Relaxed structures from a DFT study of As on Si's site at the Frank partial of interstitial type in Si (Fd-3m)

They can include metastable forms and reference structures, such as a clean host or a free molecule. Learned potentials proposed many of the starting structures, and made any amorphous part.

The defect in the dipole's cell (AsSi623, charge -1), relaxed in r2SCAN:
624
Lattice="20.0514 -20.3168 -0.0005 20.2121 20.3168 -0.0013 0 0 15.3992" pbc="T T T"
Si 25.349 -12.392 0.021
Si 18.631 -9.753 0.019
Si 14.095 -9.146 0.004
Si 20.882 -9.01 0.04
Si 14.129 -6.754 0.043
Si 25.563 6.768 0.042
Si 18.808 9.021 0.04
Si 25.598 9.16 0.003
Si 21.06 9.764 0.018
Si 14.341 12.401 0.022
Si 25.365 -10.049 0.06
Si 27.651 -9.52 0.104
Si 27.649 -7.138 0.121
Si 20.911 -6.659 0.08
Si 29.914 -6.556 0.133
Si 23.191 -5.975 0.101
Si 16.36 -5.887 0.068
Si 23.234 -3.601 0.141
Si 16.381 -3.508 0.12
Si 11.807 -2.801 0.121
Si 18.656 -2.734 0.13
Si 21.033 2.746 0.13
Si 27.877 2.81 0.118
Si 23.308 3.521 0.119
Si 16.453 3.61 0.142
Si 23.331 5.9 0.067
Si 16.498 5.985 0.101
Si 9.773 6.564 0.134
Si 18.778 6.67 0.08
Si 12.039 7.146 0.121
Si 12.038 9.528 0.104
Si 14.324 10.058 0.06
Si 29.928 -4.158 0.178
Si 25.52 -2.894 0.17
Si 18.708 -0.363 0.195
Si 20.98 0.375 0.194
Si 14.166 2.902 0.17
Si 9.755 4.167 0.179
Si 25.507 -0.477 0.283
Si 14.179 0.484 0.284
Si 11.922 -0.288 0.427
Si 27.762 0.299 0.426
Si 8.306 -1.341 1.472
Si 31.37 1.359 1.479
Si 6.018 -1.14 1.598
Si 33.651 1.138 1.617
Si 19.745 -19.148 1.749
Si 35.844 -1.949 1.741
Si 33.734 -1.121 1.661
Si 5.954 1.122 1.655
Si 3.844 1.954 1.739
Si 37.81 1.988 1.737
Si 22.093 18.343 1.73
Si 19.945 19.156 1.749
Si 17.544 -15.986 1.836
Si 6.407 -4.778 1.839
Si 8.522 -3.637 1.841
Si 31.16 3.656 1.841
Si 33.275 4.791 1.839
Si 22.145 16 1.834
Si 24.111 -16.062 1.869
Si 19.743 -15.2 1.853
Si 26.435 -13.252 1.946
Si 13.05 -13.195 1.866
Si 19.737 -12.867 1.898
Si 15.235 -12.219 1.888
Si 21.975 -12.144 1.92
Si 15.25 -9.859 1.925
Si 10.798 -9.565 1.89
Si 17.482 -9.012 1.947
Si 10.871 -7.192 1.886
Si 33.331 -4.731 1.9
Si 35.629 -4.25 1.87
Si 6.357 4.739 1.898
Si 28.821 7.204 1.884
Si 22.21 9.024 1.946
Si 28.898 9.576 1.888
Si 24.442 9.873 1.924
Si 17.715 12.155 1.919
Si 24.455 12.233 1.886
Si 19.953 12.878 1.897
Si 26.64 13.21 1.866
Si 13.251 13.259 1.945
Si 19.949 15.21 1.854
Si 28.736 -10.439 2.033
Si 21.998 -9.808 1.962
Si 24.275 -9.184 1.987
Si 30.998 -7.491 2.042
Si 24.299 -6.821 2.023
Si 17.507 -6.649 1.989
Si 26.58 -6.204 2.049
Si 12.976 -6.011 1.972
Si 19.77 -5.881 2.009
Si 12.976 -3.581 2.036
Si 26.711 3.592 2.035
Si 19.92 5.893 2.008
Si 26.717 6.023 1.969
Si 13.107 6.213 2.049
Si 22.184 6.661 1.988
Si 15.389 6.83 2.023
Si 8.689 7.499 2.043
Si 15.414 9.193 1.987
Si 17.691 9.819 1.961
Si 10.952 10.446 2.033
Si 26.616 -3.798 2.085
Si 19.806 -3.518 2.051
Si 28.895 -3.151 2.139
Si 22.092 -2.792 2.07
Si 15.23 -2.723 2.052
Si 22.117 -0.417 2.126
Si 17.571 0.428 2.127
Si 24.459 2.734 2.05
Si 17.596 2.804 2.07
Si 10.791 3.159 2.139
Si 19.883 3.529 2.051
Si 13.069 3.806 2.086
Si 15.308 -0.33 2.181
Si 24.38 0.342 2.18
Si 28.802 -0.714 2.427
Si 10.88 0.722 2.428
Si 8.829 -0.069 3.335
Si 30.852 0.078 3.338
Si 5.043 -1.935 3.545
Si 32.525 -1.587 3.578
Si 2.888 -1.164 3.646
Si 36.798 1.171 3.645
Si 7.153 1.595 3.575
Si 34.646 1.95 3.553
Si 20.757 -18.343 3.68
Si 36.845 -1.142 3.663
Si 2.843 1.15 3.662
Si 18.931 18.352 3.678
Si 20.82 -15.999 3.774
Si 23.039 -15.263 3.796
Si 16.445 -15.218 3.766
Si 16.405 -12.895 3.809
Si 23.067 -12.949 3.842
Si 18.623 -12.095 3.827
Si 11.944 -10.223 3.816
Si 9.721 -6.54 3.802
Si 5.202 -4.226 3.755
Si 9.747 -4.153 3.789
Si 32.243 -3.874 3.821
Si 7.441 3.88 3.82
Si 29.935 4.168 3.791
Si 34.486 4.24 3.753
Si 29.971 6.553 3.8
Si 32.091 7.731 3.796
Si 27.752 10.235 3.815
Si 21.068 12.106 3.826
Si 27.811 12.599 3.795
Si 23.285 12.909 3.807
Si 16.621 12.957 3.841
Si 23.244 15.232 3.765
Si 16.651 15.27 3.798
Si 18.869 16.008 3.773
Si 25.349 -12.393 3.871
Si 25.364 -10.05 3.91
Si 18.631 -9.753 3.869
Si 14.095 -9.147 3.854
Si 20.882 -9.01 3.89
Si 14.129 -6.755 3.893
Si 20.911 -6.659 3.93
Si 16.36 -5.887 3.918
Si 23.332 5.9 3.917
Si 18.778 6.67 3.929
Si 25.564 6.768 3.891
Si 18.808 9.021 3.889
Si 25.598 9.16 3.852
Si 21.06 9.764 3.868
Si 14.323 10.058 3.909
Si 14.34 12.402 3.871
Si 27.651 -9.521 3.954
Si 27.648 -7.139 3.97
Si 29.913 -6.557 3.983
Si 23.191 -5.975 3.951
Si 29.93 -4.161 4.028
Si 23.235 -3.6 3.991
Si 16.381 -3.509 3.97
Si 25.52 -2.893 4.019
Si 11.806 -2.801 3.971
Si 18.656 -2.734 3.98
Si 18.709 -0.364 4.044
Si 20.981 0.375 4.044
Si 21.034 2.746 3.98
Si 27.88 2.811 3.969
Si 14.166 2.902 4.02
Si 23.309 3.521 3.968
Si 16.452 3.61 3.992
Si 9.754 4.167 4.029
Si 16.498 5.985 3.951
Si 9.773 6.564 3.983
Si 12.038 7.146 3.971
Si 12.037 9.528 3.954
Si 25.508 -0.475 4.133
Si 14.179 0.483 4.133
Si 11.921 -0.289 4.277
Si 27.763 0.3 4.276
Si 8.305 -1.342 5.322
Si 31.377 1.355 5.324
Si 6.017 -1.14 5.447
Si 33.734 -1.112 5.503
Si 5.952 1.122 5.505
Si 33.663 1.15 5.455
Si 19.741 -19.148 5.599
Si 35.842 -1.947 5.586
Si 3.841 1.953 5.589
Si 37.806 1.985 5.579
Si 22.093 18.343 5.58
Si 19.946 19.157 5.597
Si 24.11 -16.063 5.718
Si 17.544 -15.989 5.684
Si 19.741 -15.2 5.703
Si 13.05 -13.196 5.717
Si 19.737 -12.868 5.747
Si 15.235 -12.219 5.737
Si 10.798 -9.565 5.741
Si 10.87 -7.192 5.737
Si 6.407 -4.779 5.689
Si 33.331 -4.732 5.748
Si 35.628 -4.247 5.718
Si 8.522 -3.638 5.691
Si 31.163 3.652 5.69
Si 6.356 4.739 5.748
Si 33.277 4.792 5.685
Si 28.821 7.206 5.735
Si 28.897 9.578 5.74
Si 24.455 12.233 5.736
Si 19.953 12.878 5.747
Si 26.64 13.21 5.716
Si 19.949 15.21 5.702
Si 22.145 16 5.684
Si 26.435 -13.252 5.795
Si 21.974 -12.144 5.77
Si 15.25 -9.86 5.776
Si 21.997 -9.808 5.812
Si 24.275 -9.184 5.837
Si 17.482 -9.012 5.797
Si 17.507 -6.649 5.839
Si 12.976 -6.011 5.822
Si 26.717 6.024 5.82
Si 22.184 6.661 5.838
Si 22.21 9.024 5.796
Si 15.414 9.194 5.837
Si 17.692 9.818 5.811
Si 24.442 9.873 5.774
Si 17.716 12.153 5.769
Si 13.252 13.259 5.795
Si 28.736 -10.439 5.882
Si 30.999 -7.492 5.892
Si 24.299 -6.821 5.873
Si 26.58 -6.204 5.899
Si 19.77 -5.881 5.859
Si 26.616 -3.798 5.934
Si 12.976 -3.581 5.886
Si 19.806 -3.518 5.901
Si 22.092 -2.792 5.919
Si 15.23 -2.723 5.902
Si 24.459 2.734 5.901
Si 17.596 2.803 5.919
Si 19.883 3.53 5.9
Si 26.711 3.593 5.884
Si 13.069 3.806 5.935
Si 19.92 5.893 5.858
Si 13.107 6.212 5.899
Si 15.389 6.831 5.873
Si 8.688 7.498 5.893
Si 10.952 10.446 5.882
Si 28.895 -3.151 5.987
Si 22.118 -0.417 5.976
Si 15.308 -0.33 6.03
Si 24.38 0.342 6.03
Si 17.571 0.428 5.977
Si 10.791 3.159 5.989
Si 28.803 -0.715 6.274
Si 10.88 0.721 6.277
Si 8.829 -0.069 7.184
Si 30.853 0.077 7.184
Si 5.042 -1.935 7.395
Si 32.527 -1.587 7.42
Si 7.154 1.595 7.424
Si 34.646 1.95 7.402
Si 20.754 -18.343 7.529
Si 2.887 -1.164 7.495
Si 36.846 -1.142 7.507
Si 2.841 1.15 7.513
Si 36.798 1.172 7.492
Si 18.932 18.352 7.526
Si 20.82 -16 7.623
Si 23.039 -15.263 7.646
Si 16.445 -15.218 7.613
Si 5.201 -4.226 7.605
Si 9.747 -4.153 7.639
Si 29.935 4.169 7.636
Si 34.486 4.241 7.599
Si 32.091 7.732 7.645
Si 27.811 12.599 7.646
Si 23.243 15.232 7.615
Si 16.651 15.27 7.644
Si 18.869 16.008 7.623
Si 16.405 -12.895 7.657
Si 23.067 -12.949 7.691
Si 25.349 -12.393 7.721
Si 18.623 -12.094 7.676
Si 11.944 -10.222 7.668
Si 18.631 -9.753 7.718
Si 14.095 -9.147 7.704
Si 20.883 -9.01 7.74
Si 14.129 -6.755 7.744
Si 9.721 -6.54 7.653
Si 32.244 -3.874 7.668
Si 7.441 3.881 7.669
Si 29.971 6.554 7.651
Si 25.564 6.768 7.742
Si 18.808 9.021 7.74
Si 25.598 9.161 7.703
Si 21.06 9.764 7.718
Si 27.752 10.235 7.667
Si 21.068 12.106 7.675
Si 14.34 12.402 7.721
Si 23.285 12.909 7.657
Si 16.621 12.957 7.691
Si 25.364 -10.05 7.759
Si 27.651 -9.52 7.804
Si 27.648 -7.139 7.82
Si 20.911 -6.659 7.78
Si 29.914 -6.557 7.832
Si 23.191 -5.974 7.801
Si 16.36 -5.887 7.768
Si 23.235 -3.6 7.841
Si 16.381 -3.509 7.82
Si 11.806 -2.801 7.821
Si 18.656 -2.734 7.83
Si 21.033 2.746 7.829
Si 27.88 2.812 7.818
Si 23.308 3.521 7.818
Si 16.452 3.61 7.841
Si 23.332 5.9 7.767
Si 16.498 5.985 7.801
Si 9.773 6.564 7.833
Si 18.778 6.67 7.78
Si 12.038 7.146 7.821
Si 12.037 9.528 7.804
Si 14.323 10.058 7.76
Si 29.931 -4.16 7.876
Si 25.521 -2.892 7.869
Si 18.708 -0.363 7.894
Si 20.98 0.375 7.893
Si 14.166 2.902 7.87
Si 9.754 4.167 7.878
Si 25.508 -0.474 7.983
Si 14.179 0.483 7.983
Si 11.921 -0.289 8.127
Si 27.765 0.301 8.123
Si 8.305 -1.341 9.172
Si 31.37 1.358 9.171
Si 6.018 -1.14 9.297
Si 33.738 -1.119 9.346
Si 33.653 1.141 9.296
Si 35.847 -1.949 9.431
Si 5.954 1.122 9.354
Si 3.844 1.954 9.437
Si 37.805 1.989 9.423
Si 22.093 18.344 9.43
Si 19.945 19.157 9.447
Si 19.741 -19.147 9.451
Si 17.545 -15.985 9.531
Si 6.407 -4.778 9.539
Si 8.522 -3.638 9.541
Si 31.16 3.655 9.539
Si 33.275 4.793 9.53
Si 22.145 16 9.534
Si 24.111 -16.062 9.568
Si 19.744 -15.199 9.552
Si 26.435 -13.251 9.645
Si 13.05 -13.194 9.568
Si 19.737 -12.867 9.597
Si 15.235 -12.219 9.586
Si 21.975 -12.143 9.619
Si 15.25 -9.859 9.626
Si 10.798 -9.564 9.592
Si 17.482 -9.012 9.647
Si 10.871 -7.192 9.588
Si 33.332 -4.73 9.596
Si 35.629 -4.249 9.566
Si 6.357 4.739 9.598
Si 28.82 7.205 9.585
Si 22.21 9.024 9.646
Si 28.898 9.577 9.591
Si 24.442 9.873 9.625
Si 17.715 12.155 9.619
Si 24.455 12.233 9.586
Si 19.953 12.878 9.596
Si 26.64 13.21 9.566
Si 13.252 13.26 9.645
Si 19.948 15.21 9.551
Si 28.736 -10.439 9.732
Si 21.998 -9.808 9.661
Si 24.276 -9.183 9.686
Si 30.999 -7.491 9.741
Si 24.299 -6.82 9.722
Si 17.507 -6.649 9.689
Si 26.581 -6.203 9.748
Si 12.976 -6.011 9.672
Si 19.77 -5.881 9.708
Si 12.976 -3.58 9.736
Si 26.709 3.594 9.731
Si 19.92 5.893 9.708
Si 26.717 6.023 9.67
Si 13.107 6.213 9.749
Si 22.183 6.661 9.688
Si 15.389 6.83 9.723
Si 8.689 7.499 9.743
Si 15.414 9.193 9.686
Si 17.691 9.819 9.662
Si 10.952 10.446 9.732
Si 26.616 -3.796 9.784
Si 19.805 -3.518 9.751
Si 28.896 -3.152 9.836
Si 22.091 -2.792 9.769
Si 15.23 -2.723 9.752
Si 22.116 -0.417 9.826
Si 17.571 0.428 9.827
Si 24.458 2.734 9.75
Si 17.596 2.804 9.769
Si 10.791 3.159 9.838
Si 19.883 3.529 9.75
Si 13.069 3.806 9.785
Si 15.308 -0.33 9.88
Si 24.378 0.342 9.879
Si 28.799 -0.715 10.128
Si 10.88 0.722 10.127
Si 8.829 -0.069 11.034
Si 30.855 0.077 11.03
Si 5.043 -1.935 11.244
Si 34.679 1.966 11.213
Si 32.526 -1.587 11.258
Si 2.888 -1.164 11.345
Si 36.82 1.165 11.347
Si 7.154 1.595 11.274
Si 20.761 -18.342 11.377
Si 36.848 -1.147 11.353
Si 2.846 1.15 11.361
Si 34.485 4.252 11.449
Si 18.936 18.35 11.378
Si 20.822 -15.998 11.472
Si 23.041 -15.262 11.496
Si 16.451 -15.218 11.464
Si 16.405 -12.894 11.507
Si 23.068 -12.948 11.541
Si 18.623 -12.095 11.526
Si 11.945 -10.222 11.519
Si 9.72 -6.539 11.502
Si 5.202 -4.226 11.455
Si 9.748 -4.152 11.489
Si 32.246 -3.877 11.522
Si 7.441 3.881 11.519
Si 29.93 4.168 11.484
Si 29.97 6.554 11.502
Si 32.09 7.732 11.495
Si 27.751 10.236 11.516
Si 21.068 12.106 11.525
Si 27.811 12.599 11.495
Si 23.285 12.909 11.507
Si 16.621 12.959 11.542
Si 23.244 15.232 11.464
Si 16.65 15.274 11.496
Si 18.87 16.007 11.473
Si 25.35 -12.392 11.571
Si 25.365 -10.049 11.609
Si 18.63 -9.753 11.568
Si 14.095 -9.145 11.554
Si 20.882 -9.01 11.589
Si 14.129 -6.754 11.594
Si 20.911 -6.659 11.63
Si 16.361 -5.887 11.618
Si 23.331 5.9 11.617
Si 18.778 6.67 11.629
Si 25.563 6.768 11.591
Si 18.808 9.021 11.589
Si 25.598 9.16 11.553
Si 21.06 9.764 11.567
Si 14.324 10.057 11.609
Si 14.341 12.401 11.57
Si 27.652 -9.519 11.653
Si 27.649 -7.137 11.67
Si 29.915 -6.556 11.681
Si 23.191 -5.975 11.651
Si 29.931 -4.159 11.727
Si 23.234 -3.6 11.691
Si 16.381 -3.508 11.67
Si 25.52 -2.893 11.719
Si 11.807 -2.801 11.671
Si 18.656 -2.734 11.68
Si 18.708 -0.363 11.744
Si 20.98 0.375 11.743
Si 21.033 2.746 11.679
Si 27.876 2.814 11.668
Si 14.166 2.902 11.72
Si 23.308 3.521 11.668
Si 16.453 3.61 11.691
Si 9.755 4.167 11.728
Si 16.498 5.985 11.651
Si 9.773 6.564 11.683
Si 12.039 7.146 11.671
Si 12.038 9.528 11.654
Si 25.503 -0.475 11.832
Si 14.179 0.484 11.833
Si 11.922 -0.288 11.977
Si 27.758 0.304 11.972
Si 8.305 -1.341 13.022
Si 31.354 1.35 13.037
Si 6.018 -1.14 13.147
Si 33.72 -1.169 13.202
Si 5.954 1.122 13.204
As 33.696 1.144 13.164
Si 19.752 -19.148 13.298
Si 35.858 -1.939 13.286
Si 3.844 1.954 13.288
Si 37.82 1.992 13.277
Si 22.095 18.343 13.28
Si 19.948 19.156 13.297
Si 24.111 -16.062 13.418
Si 17.548 -15.983 13.384
Si 19.747 -15.198 13.403
Si 13.051 -13.194 13.417
Si 19.738 -12.866 13.447
Si 15.237 -12.219 13.437
Si 10.797 -9.562 13.441
Si 10.871 -7.191 13.437
Si 6.408 -4.778 13.389
Si 33.332 -4.735 13.448
Si 35.626 -4.243 13.418
Si 8.522 -3.637 13.391
Si 31.16 3.662 13.386
Si 6.357 4.74 13.447
Si 33.275 4.79 13.382
Si 28.818 7.207 13.435
Si 28.898 9.578 13.44
Si 24.455 12.233 13.436
Si 19.954 12.877 13.446
Si 26.64 13.21 13.416
Si 19.949 15.209 13.402
Si 22.146 16 13.384
Si 26.436 -13.251 13.495
Si 21.976 -12.143 13.469
Si 15.25 -9.859 13.475
Si 21.998 -9.808 13.511
Si 24.276 -9.183 13.536
Si 17.482 -9.012 13.497
Si 17.507 -6.649 13.539
Si 12.976 -6.01 13.522
Si 26.716 6.023 13.52
Si 22.183 6.661 13.538
Si 22.21 9.024 13.496
Si 15.414 9.193 13.536
Si 17.692 9.818 13.511
Si 24.442 9.873 13.474
Si 17.716 12.154 13.469
Si 13.253 13.255 13.495
Si 28.736 -10.438 13.582
Si 30.998 -7.491 13.591
Si 24.299 -6.82 13.572
Si 26.581 -6.203 13.598
Si 19.77 -5.881 13.558
Si 26.616 -3.796 13.634
Si 12.977 -3.58 13.586
Si 19.805 -3.518 13.6
Si 22.091 -2.792 13.619
Si 15.23 -2.722 13.602
Si 24.458 2.734 13.6
Si 17.596 2.804 13.619
Si 19.883 3.53 13.6
Si 26.708 3.594 13.584
Si 13.069 3.806 13.635
Si 19.92 5.893 13.558
Si 13.107 6.213 13.599
Si 15.389 6.83 13.573
Si 8.689 7.499 13.592
Si 10.952 10.446 13.582
Si 28.896 -3.15 13.686
Si 22.116 -0.418 13.676
Si 15.309 -0.33 13.73
Si 24.378 0.342 13.731
Si 17.571 0.429 13.677
Si 10.791 3.159 13.688
Si 28.797 -0.711 13.968
Si 10.881 0.722 13.977
Si 8.829 -0.069 14.884
Si 30.845 0.075 14.899
Si 5.043 -1.935 15.094
Si 32.519 -1.586 15.136
Si 7.154 1.595 15.124
Si 20.76 -18.342 15.229
Si 2.888 -1.164 15.196
Si 36.85 -1.15 15.218
Si 2.846 1.15 15.212
Si 36.832 1.162 15.189
Si 34.691 1.963 15.161
Si 18.938 18.349 15.226
Si 20.822 -15.998 15.324
Si 23.041 -15.262 15.346
Si 16.45 -15.218 15.314
Si 5.202 -4.226 15.304
Si 9.748 -4.152 15.339
Si 29.932 4.165 15.339
Si 34.484 4.253 15.299
Si 29.971 6.552 15.347
Si 32.09 7.731 15.345
Si 27.811 12.599 15.345
Si 23.244 15.232 15.314
Si 16.651 15.274 15.346
Si 18.871 16.006 15.323
Si 16.405 -12.893 15.358
Si 23.068 -12.948 15.391
Si 18.624 -12.095 15.376
Si 11.945 -10.222 15.365
Si 9.721 -6.539 15.351
Si 32.243 -3.879 15.367
Si 7.441 3.881 15.369
Si 27.751 10.236 15.365
Si 21.068 12.106 15.375
Si 23.285 12.909 15.357
Si 16.621 12.959 15.389
